Relaxed crystal structures

V4CP2 (Pbam), relaxed in r2SCAN:
{"group": "Pbam", "cell": {"a": 6.025, "b": 9.062, "c": 3.091}, "sites": [["P", "4g", 0.0756, 0.3442, 0], ["C", "2b", 0, 0, 0.5], ["V", "4g", 0.198, 0.067, 0], ["V", "4h", 0.1302, 0.7991, 0.5]]}

Mo4CP2 (Pbam), relaxed in r2SCAN:
{"group": "Pbam", "cell": {"a": 5.959, "b": 10.141, "c": 3.161}, "sites": [["P", "4g", 0.0825, 0.3388, 0], ["C", "2b", 0, 0, 0.5], ["Mo", "4g", 0.2304, 0.0469, 0], ["Mo", "4h", 0.1143, 0.8027, 0.5]]}

Ca2TiO4 (Pbam), relaxed in r2SCAN:
{"group": "Pbam", "cell": {"a": 5.664, "b": 9.487, "c": 3.15}, "sites": [["Ca", "4g", 0.0761, 0.3195, 0], ["Ti", "2b", 0, 0, 0.5], ["O", "4g", 0.2184, 0.0471, 0], ["O", "4h", 0.1264, 0.8128, 0.5]]}

Mo4CH2 (Pbam), relaxed in r2SCAN:
{"group": "Pbam", "cell": {"a": 4.657, "b": 10.367, "c": 2.984}, "sites": [["H", "4g", -0.0007, 0.2515, 0], ["C", "2b", 0, 0, 0.5], ["Mo", "4g", 0.2554, 0.9166, 0], ["Mo", "4h", 0.2476, 0.1698, 0.5]]}

Mo4CH2 (Pbam), relaxed in PBEsol:
{"group": "Pbam", "cell": {"a": 4.635, "b": 10.302, "c": 2.967}, "sites": [["H", "4g", -0.0011, 0.2516, 0], ["C", "2b", 0, 0, 0.5], ["Mo", "4g", 0.2555, 0.9167, 0], ["Mo", "4h", 0.2481, 0.1695, 0.5]]}

Cr4CH2 (Pbam), relaxed in r2SCAN:
{"group": "Pbam", "cell": {"a": 4.469, "b": 9.719, "c": 2.839}, "sites": [["H", "4g", 0.002, 0.2541, 0], ["C", "2b", 0, 0, 0.5], ["Cr", "4g", 0.2613, 0.9232, 0], ["Cr", "4h", 0.2503, 0.171, 0.5]]}

Cr4CH2 (Pbam), no spin, relaxed in r2SCAN:
{"group": "Pbam", "cell": {"a": 4.25, "b": 9.444, "c": 2.744}, "sites": [["H", "4g", -0.0007, 0.252, 0], ["C", "2b", 0, 0, 0.5], ["Cr", "4g", 0.2631, 0.9186, 0], ["Cr", "4h", 0.2521, 0.1701, 0.5]]}

Mo4NH2 (Pbam), relaxed in r2SCAN:
{"group": "Pbam", "cell": {"a": 4.644, "b": 10.319, "c": 2.977}, "sites": [["H", "4g", -0.0007, 0.2515, 0], ["N", "2b", 0, 0, 0.5], ["Mo", "4g", 0.2499, 0.9135, 0], ["Mo", "4h", 0.2459, 0.1708, 0.5]]}

V4N3 (Pbam), relaxed in r2SCAN:
{"group": "Pbam", "cell": {"a": 4.996, "b": 9.706, "c": 2.735}, "sites": [["N", "4g", 0.0029, 0.2544, 0], ["N", "2b", 0, 0, 0.5], ["V", "4g", 0.2489, 0.9086, 0], ["V", "4h", 0.2498, 0.1623, 0.5]]}

W2Mo2CH2 (Pbam), relaxed in r2SCAN:
{"group": "Pbam", "cell": {"a": 4.652, "b": 10.387, "c": 2.986}, "sites": [["H", "4g", -0.001, 0.2508, 0], ["C", "2b", 0, 0, 0.5], ["W", "4g", 0.257, 0.917, 0], ["Mo", "4h", 0.2493, 0.1701, 0.5]]}

Mo2Re2H3 (Pbam), relaxed in r2SCAN:
{"group": "Pbam", "cell": {"a": 4.576, "b": 9.964, "c": 2.883}, "sites": [["H", "4g", 0.0016, 0.2483, 0], ["H", "2b", 0, 0, 0.5], ["Re", "4g", 0.2609, 0.9188, 0], ["Mo", "4h", 0.2579, 0.1635, 0.5]]}

V2Os2H3 (Pbam), relaxed in r2SCAN:
{"group": "Pbam", "cell": {"a": 4.433, "b": 9.603, "c": 2.805}, "sites": [["H", "4g", 0.0057, 0.2477, 0], ["H", "2b", 0, 0, 0.5], ["Os", "4g", 0.2558, 0.9134, 0], ["V", "4h", 0.2607, 0.1623, 0.5]]}

W2Tc2H3 (Pbam), relaxed in r2SCAN:
{"group": "Pbam", "cell": {"a": 4.581, "b": 9.914, "c": 2.885}, "sites": [["H", "4g", 0.0102, 0.2477, 0], ["H", "2b", 0, 0, 0.5], ["Tc", "4g", 0.2545, 0.916, 0], ["W", "4h", 0.2618, 0.162, 0.5]]}

Mo2Re2H3 (Pbam), relaxed in PBEsol:
{"group": "Pbam", "cell": {"a": 4.557, "b": 9.928, "c": 2.87}, "sites": [["H", "4g", 0.0007, 0.248, 0], ["H", "2b", 0, 0, 0.5], ["Re", "4g", 0.2601, 0.9188, 0], ["Mo", "4h", 0.257, 0.1637, 0.5]]}

Mo2Re2H3 (P-3m1), relaxed in r2SCAN:
{"group": "P-3m1", "cell": {"a": 2.873, "c": 9.191}, "sites": [["H", "1a", 0, 0, 0], ["H", "2c", 0, 0, 0.2607], ["Mo", "2d", "1/3", "2/3", 0.1272], ["Re", "2d", "1/3", "2/3", 0.614]]}

Mo2Re2H3 (P3m1), relaxed in r2SCAN:
{"group": "P3m1", "cell": {"a": 2.881, "c": 9.483}, "sites": [["Mo", "1b", "1/3", "2/3", 0], ["Mo", "1c", "2/3", "1/3", 0.307], ["Re", "1b", "1/3", "2/3", 0.542], ["Re", "1c", "2/3", "1/3", 0.7767], ["H", "1b", "1/3", "2/3", 0.2115], ["H", "1c", "2/3", "1/3", 0.0973], ["H", "1a", 0, 0, 0.4285]]}
